Relaxed surfaces of HSc10C5Sb4F (P3m1)

Miller indices refer to the conventional cell with roughly a = 3.4 Å, c = 34.2 Å. A slab's termination, or an adsorbate's site, needn't be the most stable one. Unless it was free, the lattice is the bulk crystal's, which may come from another functional.

A (0001) slab (5 C, 1 F, 1 H, 4 Sb and 10 Sc atoms), relaxed in r2SCAN with the first 13 atoms held:
21
Lattice="3.4072 0 0 -1.7036 2.9507 0 0 0 47.7535" pbc="T T F"
Sb 0 1.967 13.08
Sc 1.704 0.984 15.44
C 0 0 16.64
Sc 0 1.967 17.835
Sb 1.704 0.984 20.2
Sc 0 1.967 22.562
C 0 0 23.759
Sc 1.704 0.984 24.956
Sb 0 1.967 27.318
Sc 1.704 0.984 29.674
C 0 0 30.876
Sc 0 1.967 32.069
Sb 1.704 0.984 34.432
H 1.704 0.984 7.302
Sc 0 1.967 8.283
C 0 0 9.536
Sc 1.704 0.984 10.711
Sc 0 1.967 36.785
C 0 0 37.967
Sc 1.704 0.984 39.228
F 0 1.967 40.305

A (10-11) slab (20 C, 4 F, 4 H, 16 Sb and 40 Sc atoms), relaxed in r2SCAN with the first 42 atoms held:
84
Lattice="3.4072 0 0 1.7036 34.4238 0 0 0 29.4696" pbc="T T F"
C 3.407 2.439 12.046
Sb 1.704 13.145 11.98
Sc 3.407 25.055 12.018
Sc 1.704 17.884 12.388
Sc 3.407 29.749 12.421
C 3.407 9.514 12.655
F 3.407 33.259 12.723
Sc 1.704 22.584 12.792
Sc 1.704 1.08 12.917
Sb 1.704 27.325 13.2
Sb 1.704 5.883 13.33
C 3.407 16.607 13.265
Sc 1.704 32.085 13.61
Sc 1.704 10.621 13.737
H 3.407 0.189 13.827
C 3.407 23.697 13.875
Sc 3.407 3.426 14.106
Sc 1.704 15.33 14.142
Sc 3.407 8.15 14.512
C 3.407 30.773 14.484
Sb 1.704 20.069 14.55
Sb 3.407 12.892 14.92
C 1.704 2.186 14.986
Sc 1.704 24.802 14.957
Sc 3.407 17.631 15.328
Sc 1.704 29.496 15.361
C 1.704 9.261 15.595
Sc 3.407 22.331 15.732
F 1.704 33.006 15.663
Sc 3.407 0.827 15.856
Sb 3.407 27.072 16.14
C 1.704 16.354 16.205
Sb 3.407 5.63 16.27
Sc 3.407 31.832 16.549
Sc 3.407 10.368 16.677
C 1.704 23.444 16.815
H 3.407 34.36 16.767
Sc 1.704 3.173 17.045
Sc 3.407 15.077 17.082
C 1.704 30.52 17.424
Sc 1.704 7.897 17.452
Sb 3.407 19.816 17.49
Sb 1.704 6.333 7.417
Sc 3.407 3.896 8.361
Sb 1.704 20.593 8.599
Sc 3.407 8.572 8.742
C 1.704 2.711 9.192
Sc 3.407 18.179 9.544
F 1.704 33.449 9.726
C 1.704 9.619 9.767
Sc 3.407 1.312 10.031
Sc 3.407 22.809 9.951
Sb 3.407 6.108 10.388
C 1.704 16.97 10.38
Sc 3.407 10.831 10.776
Sc 3.407 32.391 10.819
H 1.704 0.395 10.913
C 1.704 23.849 10.984
Sc 1.704 3.678 11.2
Sc 3.407 15.611 11.18
Sc 1.704 8.38 11.605
Sb 3.407 20.324 11.607
C 1.704 31.119 11.622
C 3.407 1.838 17.825
Sb 1.704 12.633 17.861
Sc 3.407 24.579 17.868
Sc 1.704 17.349 18.291
Sc 3.407 29.232 18.27
C 3.407 9.105 18.484
F 3.407 32.746 18.56
Sc 1.704 0.579 18.664
Sc 1.704 22.128 18.697
C 3.407 15.989 19.089
Sb 1.704 26.836 19.094
Sc 1.704 10.144 19.518
Sc 1.704 31.583 19.451
C 3.407 23.34 19.708
H 1.704 34.129 19.805
Sc 1.704 14.779 19.925
C 3.407 30.214 20.268
Sc 1.704 24.383 20.739
Sb 3.407 12.364 20.864
Sc 1.704 29.016 21.121
Sb 3.407 26.612 22.101

A (10-12) slab (20 C, 4 F, 4 H, 16 Sb and 40 Sc atoms), relaxed in r2SCAN with the first 47 atoms held:
84
Lattice="3.4072 0 0 0 34.8011 0 0 0 29.7525" pbc="T T F"
Sb 1.704 5.235 11.896
H 0 34.321 11.911
Sc 1.704 17.273 11.972
Sc 0 24.45 12.209
C 1.704 30.439 12.241
Sc 0 2.722 12.462
Sc 1.704 9.922 12.703
C 0 15.927 12.738
Sc 1.704 21.923 12.772
Sc 0 29.093 13.007
C 1.704 1.412 13.235
Sc 0 7.394 13.266
Sc 1.704 14.58 13.504
Sb 1.704 26.612 13.579
F 0 32.565 13.605
C 0 22.94 13.945
Sc 0 34.786 13.987
Sb 0 12.085 14.073
Sb 1.704 19.267 14.311
C 1.704 8.41 14.439
Sc 1.704 31.321 14.389
Sb 0 4.735 14.804
H 1.704 33.821 14.819
Sc 0 16.773 14.88
Sc 1.704 23.949 15.117
C 0 29.939 15.149
Sc 1.704 2.221 15.37
Sc 0 9.422 15.611
C 1.704 15.426 15.646
Sc 0 21.422 15.68
Sc 1.704 28.592 15.915
C 0 0.912 16.143
Sc 1.704 6.894 16.174
Sc 0 14.079 16.412
Sb 0 26.112 16.487
F 1.704 32.065 16.513
C 1.704 22.44 16.853
Sc 1.704 34.285 16.895
Sb 1.704 11.585 16.981
Sb 0 18.767 17.219
C 0 7.91 17.347
Sc 0 30.82 17.297
Sb 1.704 4.234 17.712
H 0 33.32 17.727
Sc 1.704 16.272 17.788
Sc 0 23.449 18.024
C 1.704 29.439 18.057
Sc 0 8.304 7.632
Sb 0 5.604 8.44
Sb 1.704 20.34 8.406
C 1.704 9.202 8.623
Sc 0 17.864 9.158
Sc 1.704 3.241 9.657
Sc 0 10.345 9.776
C 1.704 16.596 9.88
Sc 0 22.397 9.958
C 0 1.972 10.386
Sc 1.704 7.767 10.367
Sc 0 15.142 10.522
Sb 1.704 12.653 10.724
F 1.704 32.99 10.65
Sc 1.704 0.491 11.11
C 1.704 23.342 11.082
Sb 0 19.785 11.412
C 0 8.88 11.517
Sc 0 31.821 11.605
Sc 0 1.686 18.283
Sc 1.704 8.858 18.444
C 0 14.842 18.484
Sc 1.704 20.948 18.62
Sc 0 28.086 18.792
C 1.704 0.28 18.957
Sc 1.704 13.577 19.213
Sb 1.704 25.617 19.408
F 0 31.545 19.366
C 0 22.065 19.742
Sc 0 33.77 19.674
Sb 0 11.059 19.904
Sc 1.704 30.334 20.175
H 1.704 32.748 20.745
Sc 1.704 23.024 20.854
C 0 28.89 20.867
Sc 1.704 27.625 21.612
Sb 0 25.141 22.381

A (10-10) slab (20 C, 4 F, 4 H, 16 Sb and 40 Sc atoms), relaxed in r2SCAN with the first 42 atoms held:
84
Lattice="3.4072 0 0 0 34.2971 0 0 0 29.6535" pbc="T T F"
Sc 1.704 1.677 12.368
Sb 1.704 6.497 12.368
Sc 1.704 11.252 12.368
Sc 1.704 15.978 12.368
Sb 1.704 20.735 12.368
Sc 1.704 25.486 12.368
Sc 1.704 30.197 12.368
F 1.704 33.721 12.368
H 0 0.867 13.351
Sc 0 4.116 13.351
Sc 0 8.857 13.351
Sb 0 13.617 13.351
Sc 0 18.373 13.351
Sc 0 23.091 13.351
Sb 0 27.849 13.351
Sc 0 32.627 13.351
C 1.704 2.956 14.335
C 1.704 10.057 14.335
C 1.704 17.176 14.335
C 1.704 24.292 14.335
C 1.704 31.395 14.335
Sc 0 1.677 15.319
Sb 0 6.497 15.319
Sc 0 11.252 15.319
Sc 0 15.978 15.319
Sb 0 20.735 15.319
Sc 0 25.486 15.319
Sc 0 30.197 15.319
F 0 33.721 15.319
H 1.704 0.867 16.302
Sc 1.704 4.116 16.302
Sc 1.704 8.857 16.302
Sb 1.704 13.617 16.302
Sc 1.704 18.373 16.302
Sc 1.704 23.091 16.302
Sb 1.704 27.849 16.302
Sc 1.704 32.627 16.302
C 0 2.956 17.286
C 0 10.057 17.286
C 0 17.176 17.286
C 0 24.292 17.286
C 0 31.395 17.286
Sc 0 4.003 7.68
C 1.704 2.956 8.509
Sb 0 6.588 8.868
Sb 0 20.733 9.352
F 0 33.645 9.378
Sc 0 1.648 9.531
H 1.704 0.809 10.436
Sc 1.704 4.198 10.428
Sc 1.704 8.784 10.492
Sc 1.704 18.395 10.504
Sc 1.704 23.071 10.504
Sc 1.704 32.686 10.549
C 0 2.946 11.377
C 0 9.929 11.431
C 0 17.27 11.44
C 0 24.196 11.44
C 0 31.49 11.456
Sc 1.704 1.742 18.175
Sc 1.704 11.259 18.236
Sc 1.704 15.965 18.241
Sc 1.704 25.519 18.237
Sc 1.704 30.209 18.247
F 1.704 33.719 18.209
Sb 1.704 6.495 18.352
Sb 1.704 20.75 18.715
Sb 0 13.607 19.247
Sc 0 32.679 19.207
Sc 0 8.879 19.254
Sc 0 18.322 19.321
Sc 0 23.173 19.331
Sb 0 27.9 19.264
H 0 0.86 19.369
C 1.704 31.375 20.142
C 1.704 10.191 20.167
C 1.704 17.001 20.191
C 1.704 24.509 20.202
Sc 0 11.289 21.111
Sc 0 15.888 21.127
Sc 0 25.627 21.129
Sc 0 30.268 21.098
Sb 1.704 13.588 22.288
Sb 1.704 27.969 22.282

A (10-13) slab (20 C, 4 F, 4 H, 16 Sb and 40 Sc atoms), relaxed in r2SCAN with the first 42 atoms held:
84
Lattice="3.4072 0 0 1.7036 35.4211 0 0 0 29.0586" pbc="T T F"
Sc 1.704 21.129 11.848
Sc 1.704 13.751 11.975
C 1.704 29.661 12.019
H 3.407 33.557 12.008
Sb 3.407 11.218 12.338
C 1.704 7.526 12.4
Sb 3.407 3.832 12.463
Sc 3.407 28.256 12.672
Sc 1.704 1.281 12.82
Sb 1.704 25.736 13.037
C 3.407 22.047 13.101
Sb 1.704 18.356 13.164
Sc 3.407 15.824 13.526
C 1.704 35.334 13.483
F 3.407 31.667 13.552
Sc 3.407 8.437 13.651
Sc 1.704 5.872 14.005
Sc 3.407 33.849 14.115
C 1.704 14.419 14.179
Sc 1.704 30.363 14.231
Sc 1.704 22.957 14.351
Sc 3.407 20.392 14.705
Sc 3.407 13.013 14.833
C 3.407 28.923 14.876
H 1.704 32.819 14.865
Sb 1.704 10.481 15.195
Sb 1.704 3.095 15.32
C 3.407 6.788 15.257
Sc 1.704 27.518 15.529
Sc 3.407 0.544 15.677
Sb 3.407 24.999 15.894
Sb 3.407 17.619 16.021
C 1.704 21.309 15.958
C 3.407 34.596 16.34
Sc 1.704 15.086 16.383
F 1.704 30.93 16.409
Sc 1.704 7.7 16.508
Sc 3.407 5.134 16.862
C 3.407 13.682 17.037
Sc 1.704 33.112 16.973
Sc 3.407 29.625 17.088
Sc 3.407 22.219 17.209
Sb 1.704 19.878 7.376
Sc 3.407 17.339 7.942
Sc 1.704 7.267 8.465
C 1.704 16.033 8.576
Sb 1.704 4.509 9.06
Sc 3.407 14.535 9.126
Sc 3.407 21.818 9.073
Sb 1.704 11.989 9.344
C 3.407 8.061 9.547
Sc 3.407 2.038 10.067
Sb 3.407 19.111 10.312
C 1.704 22.673 10.268
F 1.704 32.335 10.644
C 1.704 0.708 10.689
Sc 1.704 9.175 10.696
Sc 1.704 16.575 10.719
Sc 3.407 6.512 11.154
Sc 1.704 34.593 11.287
C 3.407 15.175 11.353
Sc 3.407 23.682 11.472
Sc 3.407 31.09 11.498
Sc 1.704 12.294 17.623
Sc 1.704 19.678 17.597
C 1.704 28.196 17.711
H 3.407 32.024 17.703
C 1.704 6.2 18.091
Sb 3.407 2.37 18.267
Sc 3.407 26.779 18.344
Sc 3.407 35.191 18.543
Sb 3.407 9.764 18.57
C 3.407 20.7 18.806
Sb 1.704 24.268 18.757
C 1.704 33.725 19.089
Sc 3.407 6.976 19.172
F 3.407 30.165 19.219
Sc 3.407 32.355 19.689
Sc 1.704 28.898 19.912
Sc 1.704 21.566 19.993
C 3.407 27.403 20.478
H 1.704 31.259 20.681
Sc 1.704 26.079 21.118
Sb 3.407 23.544 21.695

A (01-11) slab (20 C, 4 F, 4 H, 16 Sb and 40 Sc atoms), relaxed in r2SCAN with the first 52 atoms held:
84
Lattice="3.4072 0 0 -1.7036 34.4238 0 0 0 30.5423" pbc="T T F"
Sc 1.704 11.801 11.738
Sc 0 23.68 11.703
C 1.704 32.038 11.971
Sb 1.704 7.063 12.146
Sc 0 18.98 12.108
Sb 0 14.241 12.515
Sc 1.704 2.261 12.559
C 1.704 24.962 12.58
F 1.704 0.016 12.752
Sc 0 9.499 12.923
Sc 0 30.929 13.054
C 1.704 17.872 13.19
Sc 0 4.775 13.33
Sc 0 26.235 13.458
H 0 1.538 13.608
C 1.704 10.779 13.8
Sc 1.704 33.434 13.826
Sb 0 21.502 13.865
Sb 1.704 28.674 14.235
Sc 0 16.763 14.273
C 1.704 3.704 14.409
Sc 1.704 23.933 14.643
Sc 0 12.054 14.678
C 0 32.291 14.911
Sc 1.704 19.233 15.047
Sb 0 7.316 15.086
Sc 0 2.514 15.499
Sb 1.704 14.494 15.455
C 0 25.215 15.52
F 0 0.269 15.692
Sc 1.704 9.751 15.863
Sc 1.704 31.182 15.994
C 0 18.125 16.13
Sc 1.704 5.028 16.27
Sc 1.704 26.488 16.398
H 1.704 1.791 16.548
C 0 11.032 16.74
Sb 1.704 21.755 16.805
Sc 0 33.687 16.765
Sc 1.704 17.016 17.213
Sb 0 28.927 17.175
C 0 3.957 17.349
Sc 1.704 12.307 17.618
Sc 0 24.186 17.583
C 1.704 32.544 17.851
Sb 1.704 7.569 18.025
Sc 0 19.486 17.987
Sc 1.704 2.767 18.438
Sb 0 14.747 18.395
C 1.704 25.468 18.46
F 1.704 0.522 18.632
Sc 0 10.004 18.803
Sc 0 4.161 7.683
C 1.704 3.195 8.603
Sb 0 6.84 8.643
Sc 0 1.98 9.739
F 1.704 34.101 9.792
Sc 1.704 9.18 10.076
Sc 1.704 4.602 10.407
H 1.704 1.235 10.707
Sb 1.704 21.25 10.825
C 0 10.382 10.911
Sc 0 33.208 11.013
C 0 3.438 11.46
Sc 0 31.429 18.908
C 1.704 18.353 19.081
Sc 0 26.766 19.304
C 1.704 11.411 19.62
H 0 2.07 19.657
Sc 1.704 33.943 19.68
Sc 0 17.148 20.137
Sb 1.704 29.215 20.105
Sb 0 22.056 20.181
Sc 0 12.606 20.465
Sc 1.704 24.524 20.595
C 0 32.732 20.71
Sc 1.704 19.676 20.933
C 0 25.924 21.347
Sc 1.704 31.699 21.757
Sb 1.704 14.857 21.877
C 0 18.448 21.989
Sc 1.704 27.123 22.174
Sc 1.704 17.475 22.906
Sb 0 29.531 23.154
